Relaxed crystal structures

Hf5Sn2 (R-3m), relaxed in r2SCAN:
{"group": "R-3m", "cell": {"a": 4.969, "c": 21.327}, "sites": [["Hf", "3a", 0, 0, 0], ["Hf", "6c", 0, 0, 0.1372], ["Hf", "6c", 0, 0, 0.4261], ["Sn", "6c", 0, 0, 0.2757]]}

Hf3Ni5 (Cmcm), relaxed in r2SCAN:
{"group": "Cmcm", "cell": {"a": 8.202, "b": 6.35, "c": 8.823}, "sites": [["Hf", "4c", 0, 0.1457, 0.25], ["Hf", "8e", 0.2983, 0, 0], ["Ni", "4c", 0, 0.5453, 0.25], ["Ni", "8f", 0, 0.1766, 0.5558], ["Ni", "8g", 0.2158, 0.7942, 0.25]]}
